Relaxed structures from a DFT study of CoCp(CO)2 adsorbed on hydroxylated monoclinic HfO2(-111), with 2.3 terminal OH and 2.3 bridging OH per nm²

They can include metastable forms and reference structures, such as a clean host or a free molecule. Learned potentials proposed many of the starting structures, and made any amorphous part.

A slab (C7CoH17Hf36O80), relaxed in r2SCAN+rVV10 with the first 45 atoms held:
141
Lattice="11.8704 0 0 -4.9449 11.0328 0 0 0 32" pbc="T T F"
H 5.751 0.775 5.004
H 0.148 4.439 5
H 6.411 8.122 5.001
O 6.536 0.742 5.556
O 0.933 4.409 5.553
O 7.196 8.091 5.554
H 7.313 2.317 5.789
H 1.708 5.995 5.787
H -3.897 9.674 5.787
O 7.827 3.063 6.194
O 2.221 6.74 6.193
O -3.384 10.418 6.194
O 10.59 0.437 6.717
O 4.985 4.115 6.717
O -0.62 7.793 6.717
O 4.18 0.523 6.891
O -1.425 4.201 6.891
O 4.84 7.878 6.891
O 1.743 1.992 7.309
Hf 9.5 2.307 7.263
O 8.008 5.67 7.308
Hf 3.895 5.984 7.263
O 2.403 9.348 7.307
Hf -1.71 9.662 7.263
Hf 6.26 0.164 7.485
O 8.253 0.694 7.528
Hf 3.756 2.563 7.468
Hf 0.655 3.841 7.484
O 2.648 4.372 7.528
Hf -1.849 6.241 7.467
Hf 6.92 7.519 7.484
O -2.957 8.05 7.527
Hf 4.416 9.918 7.467
Hf 0.508 0.409 7.787
Hf 6.774 4.087 7.787
Hf 1.168 7.764 7.787
O 5.817 2.115 8.188
O 0.213 5.793 8.187
O 6.478 9.47 8.187
O -0.555 2.245 8.378
O 5.71 5.923 8.378
O 0.104 9.6 8.378
O 8.502 3.201 8.729
O 2.897 6.879 8.728
O -2.708 10.556 8.728
O 3.696 2.757 9.442
O -1.907 6.441 9.431
O 4.357 10.104 9.427
O 6.605 0.162 9.804
O 1.01 3.824 9.795
O 7.273 7.499 9.782
O 0.203 0.302 9.939
O 6.474 3.971 9.941
O 0.858 7.654 9.938
Hf 5.474 1.99 10.313
Hf -0.106 5.655 10.29
Hf 6.158 9.325 10.29
Hf 5.995 5.95 10.541
O 4.223 0.414 10.639
Hf -0.271 2.282 10.57
O -1.381 4.094 10.605
O 4.887 7.762 10.622
Hf 0.384 9.638 10.583
O 9.618 1.682 10.667
Hf 8.526 3.506 10.746
O 4.017 5.354 10.66
Hf 2.903 7.159 10.74
O -1.585 9.038 10.679
Hf -2.701 10.852 10.753
Hf 8.372 0.108 10.952
Hf 2.761 3.795 11.005
Hf -2.848 7.474 10.973
O 8.038 5.473 11.347
O 2.426 9.136 11.327
O 1.76 1.792 11.361
O 7.247 1.96 11.54
O 1.626 5.629 11.509
O -3.973 9.309 11.492
O -1.048 6.684 11.838
O 5.216 10.356 11.826
O 4.557 3.021 11.868
O -0.316 2.54 12.601
O 5.981 6.183 12.572
O 0.379 9.876 12.633
O 8.822 3.541 12.929
O 3.19 7.195 12.902
O -2.41 10.856 12.933
O 3.071 10.97 13.019
O 2.413 3.676 13.088
O -3.182 7.347 13.057
Hf 1.42 1.68 13.494
Hf 7.728 5.356 13.495
Hf 2.155 9.015 13.452
O 5.578 1.379 13.735
Hf 7.587 1.891 13.692
O 6.262 8.723 13.711
O -0.033 5.074 13.792
Hf 1.971 5.602 13.819
Hf -1.112 6.908 13.794
Hf -3.63 9.271 13.793
Hf 5.142 10.546 13.788
Hf 4.477 3.228 13.872
O 0.227 0.072 14.01
O 6.548 3.733 14.019
Hf 5.002 7.137 14.026
O 0.909 7.458 14.038
Hf -1.296 3.491 14.134
Hf -0.663 10.858 14.12
O 9.611 1.502 14.32
O 4.05 5.267 14.392
O -1.552 8.916 14.425
O 3.211 1.67 14.492
O -2.371 5.417 14.571
O 3.934 8.993 14.552
O 0.432 2.688 15.096
O 6.676 6.378 15.094
O 1.278 10.11 15.095
H 0.944 3.424 15.52
H 7.191 7.14 15.478
O 7.339 0.93 15.651
O 1.734 4.99 15.748
O 7.953 8.652 15.725
C 6.364 0.143 15.887
O 9.634 3.343 16.227
H 2.553 4.914 16.247
H -3.116 8.55 16.243
O 4.853 3.054 16.266
H 9.22 2.483 16.391
H 9.021 4.051 16.458
H -0.658 8.669 16.623
C 4.896 1.95 16.676
Co 4.986 0.34 17.091
H -2.645 10.403 17.244
C -0.636 9.419 17.396
C -1.672 10.339 17.709
H 1.422 9.181 18.235
C 0.475 9.698 18.253
C 3.749 0.15 18.754
C 0.126 10.778 19.101
H 3.209 0.977 19.187
H 5.7 0.197 19.851

A slab (C7CoH17Hf36O80), relaxed in r2SCAN+rVV10 with the first 45 atoms held:
141
Lattice="11.8704 0 0 -4.9449 11.0328 0 0 0 32" pbc="T T F"
H 5.751 0.775 5.004
H 0.148 4.439 5
H 6.411 8.122 5.001
O 6.536 0.742 5.556
O 0.933 4.409 5.553
O 7.196 8.091 5.554
H 7.313 2.317 5.789
H 1.708 5.995 5.787
H -3.897 9.674 5.787
O 7.827 3.063 6.194
O 2.221 6.74 6.193
O -3.384 10.418 6.194
O 10.59 0.437 6.717
O 4.985 4.115 6.717
O -0.62 7.793 6.717
O 4.18 0.523 6.891
O -1.425 4.201 6.891
O 4.84 7.878 6.891
O 1.743 1.992 7.309
Hf 9.5 2.307 7.263
O 8.008 5.67 7.308
Hf 3.895 5.984 7.263
O 2.403 9.348 7.307
Hf -1.71 9.662 7.263
Hf 6.26 0.164 7.485
O 8.253 0.694 7.528
Hf 3.756 2.563 7.468
Hf 0.655 3.841 7.484
O 2.648 4.372 7.528
Hf -1.849 6.241 7.467
Hf 6.92 7.519 7.484
O -2.957 8.05 7.527
Hf 4.416 9.918 7.467
Hf 0.508 0.409 7.787
Hf 6.774 4.087 7.787
Hf 1.168 7.764 7.787
O 5.817 2.115 8.188
O 0.213 5.793 8.187
O 6.478 9.47 8.187
O -0.555 2.245 8.378
O 5.71 5.923 8.378
O 0.104 9.6 8.378
O 8.502 3.201 8.729
O 2.897 6.879 8.728
O -2.708 10.556 8.728
O 3.698 2.764 9.435
O -1.904 6.442 9.434
O 4.358 10.121 9.434
O 6.613 0.148 9.786
O 1.009 3.826 9.79
O 7.273 7.504 9.789
O 0.202 0.297 9.936
O 6.469 3.978 9.943
O 0.867 7.654 9.938
Hf 5.491 1.977 10.296
Hf -0.113 5.654 10.294
Hf 6.151 9.332 10.295
Hf -0.27 2.275 10.546
Hf 0.393 9.631 10.544
O 4.225 0.411 10.619
O -1.38 4.09 10.619
Hf 5.995 5.958 10.568
O 4.883 7.769 10.609
O 9.623 1.68 10.673
O 4.021 5.357 10.686
O -1.585 9.036 10.675
Hf -2.7 10.848 10.75
Hf 8.51 3.494 10.751
Hf 2.913 7.175 10.753
Hf 8.361 0.118 10.985
Hf 2.758 3.79 10.987
Hf -2.85 7.475 10.982
O 1.764 1.787 11.351
O 8.038 5.473 11.351
O 2.431 9.15 11.355
O 7.234 1.95 11.507
O 1.637 5.631 11.509
O -3.977 9.308 11.506
O 4.547 2.994 11.85
O -1.049 6.684 11.842
O 5.211 10.36 11.848
O -0.288 2.523 12.579
O 5.989 6.239 12.596
O 0.382 9.887 12.575
O 8.807 3.516 12.918
O 3.213 7.22 12.936
O -2.41 10.875 12.92
O 2.407 3.636 13.077
O -3.17 7.343 13.076
O 3.083 11.022 13.08
Hf 1.466 1.676 13.505
Hf 7.738 5.362 13.496
Hf 2.135 9.037 13.511
O -0.002 5.065 13.74
O 5.598 1.383 13.763
Hf 7.588 1.928 13.805
Hf 4.493 3.207 13.814
Hf 1.993 5.602 13.775
Hf -1.105 6.886 13.803
O 6.252 8.749 13.771
Hf -3.622 9.279 13.806
Hf 5.153 10.574 13.811
O 0.242 0.093 14.014
Hf -1.262 3.469 14.038
O 6.51 3.769 13.997
O 0.909 7.445 14.001
Hf -0.601 10.812 14.031
Hf 5 7.159 14.108
O 4.061 5.214 14.313
O 9.656 1.571 14.424
O -1.544 8.923 14.412
O 3.254 1.649 14.581
O -2.33 5.344 14.553
O 3.918 9.05 14.569
O 0.423 2.717 15.104
O 6.755 6.387 15.072
O 1.073 10.061 15.107
H 0.937 3.489 15.469
H 7.258 7.138 15.488
H 1.601 10.809 15.492
O 7.303 1.325 15.748
O 1.742 4.998 15.715
O -3.884 8.683 15.74
H 8.123 1.288 16.249
H 2.579 4.893 16.178
H -3.074 8.636 16.255
O 4.501 6.88 16.566
H 2.895 2.573 16.698
O 7.769 4.227 16.956
C 4.689 5.834 17.049
C 6.65 4.287 17.195
H 5.292 1.519 17.322
C 3.494 2.82 17.562
Co 4.993 4.291 17.687
C 4.732 2.24 17.903
C 3.197 3.805 18.559
H 2.327 4.445 18.56
C 5.178 2.828 19.145
H 6.102 2.594 19.649
C 4.221 3.776 19.558
H 4.269 4.397 20.438

A slab (C7CoH17Hf36O80), relaxed in r2SCAN+rVV10 with the first 45 atoms held:
141
Lattice="11.8704 0 0 -4.9449 11.0328 0 0 0 32" pbc="T T F"
H 5.751 0.775 5.004
H 0.148 4.439 5
H 6.411 8.122 5.001
O 6.536 0.742 5.556
O 0.933 4.409 5.553
O 7.196 8.091 5.554
H 7.313 2.317 5.789
H 1.708 5.995 5.787
H -3.897 9.674 5.787
O 7.827 3.063 6.194
O 2.221 6.74 6.193
O -3.384 10.418 6.194
O 10.59 0.437 6.717
O 4.985 4.115 6.717
O -0.62 7.793 6.717
O 4.18 0.523 6.891
O -1.425 4.201 6.891
O 4.84 7.878 6.891
O 1.743 1.992 7.309
Hf 9.5 2.307 7.263
O 8.008 5.67 7.308
Hf 3.895 5.984 7.263
O 2.403 9.348 7.307
Hf -1.71 9.662 7.263
Hf 6.26 0.164 7.485
O 8.253 0.694 7.528
Hf 3.756 2.563 7.468
Hf 0.655 3.841 7.484
O 2.648 4.372 7.528
Hf -1.849 6.241 7.467
Hf 6.92 7.519 7.484
O -2.957 8.05 7.527
Hf 4.416 9.918 7.467
Hf 0.508 0.409 7.787
Hf 6.774 4.087 7.787
Hf 1.168 7.764 7.787
O 5.817 2.115 8.188
O 0.213 5.793 8.187
O 6.478 9.47 8.187
O -0.555 2.245 8.378
O 5.71 5.923 8.378
O 0.104 9.6 8.378
O 8.502 3.201 8.729
O 2.897 6.879 8.728
O -2.708 10.556 8.728
O 3.7 2.765 9.435
O -1.907 6.444 9.434
O 4.358 10.119 9.434
O 6.614 0.149 9.79
O 1.007 3.827 9.79
O 7.273 7.503 9.786
O 0.204 0.3 9.943
O 6.472 3.976 9.939
O 0.862 7.653 9.936
Hf 5.492 1.977 10.295
Hf -0.115 5.655 10.295
Hf 6.152 9.332 10.296
Hf 5.998 5.953 10.544
Hf 0.39 9.63 10.546
O 4.225 0.413 10.62
Hf -0.271 2.281 10.568
O -1.382 4.092 10.609
O 4.885 7.767 10.619
O 9.625 1.68 10.686
O 4.02 5.359 10.675
Hf 2.905 7.17 10.75
O -1.587 9.036 10.673
Hf 8.517 3.498 10.754
Hf -2.701 10.849 10.751
Hf 8.363 0.113 10.986
Hf 2.755 3.798 10.983
Hf -2.85 7.474 10.985
O 1.772 1.795 11.351
O 8.035 5.473 11.356
O 2.424 9.143 11.351
O 7.241 1.954 11.509
O 1.628 5.63 11.507
O -3.977 9.306 11.505
O 4.555 3.007 11.842
O -1.055 6.683 11.848
O 5.207 10.35 11.848
O -0.277 2.561 12.596
O 5.986 6.209 12.576
O 0.371 9.877 12.58
O 8.817 3.542 12.936
O 3.195 7.198 12.921
O -2.405 10.871 12.918
O 2.434 3.666 13.077
O -3.184 7.346 13.079
O 3.066 10.991 13.076
Hf 1.471 1.684 13.497
Hf 7.739 5.36 13.511
Hf 2.125 9.032 13.505
O 5.601 1.387 13.741
Hf 7.597 1.924 13.774
Hf 4.499 3.209 13.804
O -0.014 5.072 13.772
Hf 1.982 5.601 13.806
Hf -1.114 6.897 13.811
O 6.256 8.738 13.758
Hf -3.624 9.283 13.807
Hf 5.152 10.562 13.812
O 0.243 0.091 13.998
O 6.513 3.768 14.002
Hf 5.003 7.135 14.031
O 0.902 7.449 14.015
Hf -0.603 10.824 14.038
Hf -1.267 3.483 14.108
O 9.666 1.536 14.313
O 4.06 5.245 14.413
O -1.556 8.926 14.425
O 3.274 1.665 14.555
O -2.349 5.375 14.567
O 3.914 9.006 14.583
O 0.488 2.708 15.073
O 6.677 6.385 15.107
O 1.083 10.072 15.104
H 0.991 3.459 15.489
H 7.202 7.134 15.494
H 1.599 10.841 15.469
O 7.35 1.317 15.713
O 1.72 5.006 15.741
O 7.957 8.686 15.749
H 8.194 1.205 16.163
H 2.53 4.958 16.255
H -3.095 8.651 16.253
O 10.1 3.231 16.553
H 3.616 9.861 16.719
O 1.458 0.547 16.982
C 10.274 2.189 17.052
C 0.341 0.619 17.224
H 5.989 8.913 17.55
C 4.153 10.176 17.601
Co 10.554 0.655 17.717
C 5.385 9.654 18.054
H 7.837 0.794 18.423
C 8.719 0.177 18.513
C 5.738 10.325 19.283
C 9.684 0.24 19.571
H 6.634 10.147 19.857
H 9.665 0.92 20.408

A slab (C7CoH17Hf36O80), relaxed in r2SCAN+rVV10 with the first 45 atoms held:
141
Lattice="11.8704 0 0 -4.9449 11.0328 0 0 0 32" pbc="T T F"
H 5.751 0.775 5.004
H 0.148 4.439 5
H 6.411 8.122 5.001
O 6.536 0.742 5.556
O 0.933 4.409 5.553
O 7.196 8.091 5.554
H 7.313 2.317 5.789
H 1.708 5.995 5.787
H -3.897 9.674 5.787
O 7.827 3.063 6.194
O 2.221 6.74 6.193
O -3.384 10.418 6.194
O 10.59 0.437 6.717
O 4.985 4.115 6.717
O -0.62 7.793 6.717
O 4.18 0.523 6.891
O -1.425 4.201 6.891
O 4.84 7.878 6.891
O 1.743 1.992 7.309
Hf 9.5 2.307 7.263
O 8.008 5.67 7.308
Hf 3.895 5.984 7.263
O 2.403 9.348 7.307
Hf -1.71 9.662 7.263
Hf 6.26 0.164 7.485
O 8.253 0.694 7.528
Hf 3.756 2.563 7.468
Hf 0.655 3.841 7.484
O 2.648 4.372 7.528
Hf -1.849 6.241 7.467
Hf 6.92 7.519 7.484
O -2.957 8.05 7.527
Hf 4.416 9.918 7.467
Hf 0.508 0.409 7.787
Hf 6.774 4.087 7.787
Hf 1.168 7.764 7.787
O 5.817 2.115 8.188
O 0.213 5.793 8.187
O 6.478 9.47 8.187
O -0.555 2.245 8.378
O 5.71 5.923 8.378
O 0.104 9.6 8.378
O 8.502 3.201 8.729
O 2.897 6.879 8.728
O -2.708 10.556 8.728
O 3.698 2.769 9.434
O -1.907 6.442 9.434
O 4.361 10.121 9.436
O 6.614 0.147 9.787
O 1.009 3.823 9.786
O 7.272 7.506 9.791
O 0.206 0.298 9.939
O 6.469 3.981 9.94
O 0.864 7.653 9.938
Hf 5.491 1.979 10.295
Hf -0.112 5.654 10.294
Hf 6.15 9.332 10.297
Hf -0.267 2.276 10.545
Hf 0.391 9.632 10.539
O 4.221 0.414 10.61
O -1.378 4.09 10.622
Hf 5.995 5.959 10.568
O 4.884 7.768 10.616
O 9.627 1.681 10.675
Hf 8.51 3.497 10.749
O 4.023 5.356 10.682
O -1.589 9.037 10.674
Hf 2.911 7.168 10.756
Hf -2.7 10.848 10.751
Hf 8.364 0.122 10.984
Hf 2.756 3.794 10.986
Hf -2.851 7.474 10.984
O 1.773 1.791 11.356
O 8.033 5.474 11.351
O 2.43 9.145 11.352
O 7.235 1.956 11.498
O 1.633 5.626 11.502
O -3.981 9.305 11.517
O 4.549 3.002 11.848
O -1.053 6.684 11.841
O 5.219 10.357 11.857
O -0.276 2.522 12.577
O 5.982 6.231 12.605
O 0.373 9.899 12.565
O 8.809 3.519 12.915
O 3.211 7.185 12.935
O -2.412 10.877 12.924
O 8.027 0.001 13.068
O 2.424 3.653 13.085
O -3.173 7.339 13.081
Hf 1.475 1.677 13.509
Hf 7.737 5.357 13.502
Hf 2.119 9.033 13.489
O -0.002 5.064 13.729
O 5.596 1.391 13.751
Hf 7.59 1.927 13.802
Hf 4.495 3.209 13.812
Hf 1.994 5.6 13.802
Hf -1.104 6.883 13.801
O 6.258 8.753 13.835
Hf -3.619 9.276 13.81
Hf 5.147 10.574 13.822
O 0.251 0.096 14.037
Hf -1.259 3.472 14.024
O 6.51 3.765 13.997
O 0.904 7.444 13.995
Hf -0.598 10.822 14.035
Hf 5 7.142 14.122
O 9.67 1.576 14.415
O 4.062 5.224 14.416
O -1.537 8.919 14.402
O 3.894 9.048 14.501
O 3.261 1.659 14.578
O -2.33 5.337 14.566
O 0.416 2.714 15.106
O 6.755 6.351 15.083
O 1.078 10.063 15.084
H 0.932 3.467 15.501
H 7.259 7.082 15.517
H 1.593 10.818 15.479
O 7.33 1.302 15.727
O 1.697 5.023 15.734
O -3.81 8.672 15.765
H 8.154 1.148 16.201
H -2.938 8.573 16.159
H 2.491 4.99 16.274
H 11.374 0.832 16.37
O 4.752 7.529 16.559
C 4.761 8.573 17.082
C 11.092 0.486 17.353
H 7.461 9.749 17.653
H 9.461 1.882 17.949
Co 4.717 10.07 17.874
C 2.994 10.049 17.983
O 1.855 10.019 18.111
C 6.725 10.421 18.067
C 10.106 1.049 18.188
C 10.101 0.329 19.44
C 6.139 10.355 19.371
H 6.37 9.632 20.137
H 9.44 0.524 20.27

A slab (H12Hf36O78), relaxed in r2SCAN+rVV10 with the first 45 atoms held:
126
Lattice="11.8704 0 0 -4.9449 11.0328 0 0 0 28" pbc="T T F"
H 5.751 0.775 5.004
H 0.148 4.439 5
H 6.411 8.122 5.001
O 6.536 0.742 5.556
O 0.933 4.409 5.553
O 7.196 8.091 5.554
H 7.313 2.317 5.789
H 1.708 5.995 5.787
H -3.897 9.674 5.787
O 7.827 3.063 6.194
O 2.221 6.74 6.193
O -3.384 10.418 6.194
O 10.59 0.437 6.717
O 4.985 4.115 6.717
O -0.62 7.793 6.717
O 4.18 0.523 6.891
O -1.425 4.201 6.891
O 4.84 7.878 6.891
O 1.743 1.992 7.309
Hf 9.5 2.307 7.263
O 8.008 5.67 7.308
Hf 3.895 5.984 7.263
O 2.403 9.348 7.307
Hf -1.71 9.662 7.263
Hf 6.26 0.164 7.485
O 8.253 0.694 7.528
Hf 3.756 2.563 7.468
Hf 0.655 3.841 7.484
O 2.648 4.372 7.528
Hf -1.849 6.241 7.467
Hf 6.92 7.519 7.484
O -2.957 8.05 7.527
Hf 4.416 9.918 7.467
Hf 0.508 0.409 7.787
Hf 6.774 4.087 7.787
Hf 1.168 7.764 7.787
O 5.817 2.115 8.188
O 0.213 5.793 8.187
O 6.478 9.47 8.187
O -0.555 2.245 8.378
O 5.71 5.923 8.378
O 0.104 9.6 8.378
O 8.502 3.201 8.729
O 2.897 6.879 8.728
O -2.708 10.556 8.728
O 3.708 2.782 9.442
O -1.909 6.438 9.429
O 4.362 10.109 9.43
O 6.617 0.176 9.788
O 1.01 3.818 9.803
O 7.27 7.505 9.779
O 0.202 0.303 9.943
O 6.471 3.971 9.941
O 0.853 7.647 9.938
Hf 5.474 1.983 10.286
Hf -0.104 5.659 10.292
Hf 6.161 9.326 10.294
Hf 5.989 5.955 10.544
Hf 0.398 9.637 10.543
O 4.216 0.42 10.568
Hf -0.277 2.27 10.587
O -1.374 4.087 10.605
O 4.883 7.766 10.617
O 9.603 1.68 10.686
Hf 8.537 3.523 10.73
O 4.022 5.345 10.695
O -1.575 9.041 10.697
Hf 2.899 7.181 10.776
Hf -2.695 10.858 10.764
Hf 8.367 0.073 10.964
Hf 2.752 3.792 11.003
Hf -2.848 7.483 10.97
O 8.029 5.483 11.338
O 2.414 9.149 11.329
O 1.763 1.803 11.363
O 7.235 1.97 11.54
O 1.625 5.621 11.509
O -3.975 9.311 11.491
O -1.071 6.667 11.835
O 5.211 10.352 11.842
O 4.566 2.948 11.897
O 0.401 10.019 12.549
O -0.336 2.468 12.632
O 5.977 6.207 12.575
O 8.855 3.57 12.901
O 3.201 7.174 12.932
O -2.422 10.883 12.933
O 3.082 11.01 13.049
O 2.425 3.657 13.092
O -3.196 7.358 13.053
Hf 1.477 1.665 13.515
Hf 7.736 5.401 13.493
Hf 7.615 1.965 13.588
Hf 2.06 9.092 13.611
O 6.244 8.744 13.717
O -0.038 5.051 13.766
Hf 1.98 5.597 13.806
Hf -1.124 6.911 13.794
Hf -3.626 9.301 13.791
Hf 5.132 10.547 13.809
Hf 4.506 3.22 13.859
O 0.879 7.416 13.937
O 0.208 0.093 14.036
O 6.565 3.789 14.02
Hf 4.989 7.153 14.03
O 5.718 1.459 14.061
Hf -1.264 3.502 14.138
Hf -0.515 10.79 14.127
O 4.066 5.228 14.433
O -1.566 8.914 14.387
O 9.446 1.546 14.503
O 3.289 1.669 14.567
O -2.375 5.417 14.585
O 3.929 9.018 14.578
O 1.029 9.968 15.037
O 0.466 2.676 15.093
O 6.683 6.406 15.096
H 0.949 3.412 15.543
H 7.194 7.172 15.479
O 1.693 5.05 15.743
O 7.958 8.692 15.72
H 2.485 5.031 16.287
H -3.116 8.641 16.253
O 10.043 3.561 16.354
H 9.36 4.232 16.484
H 9.71 2.7 16.637
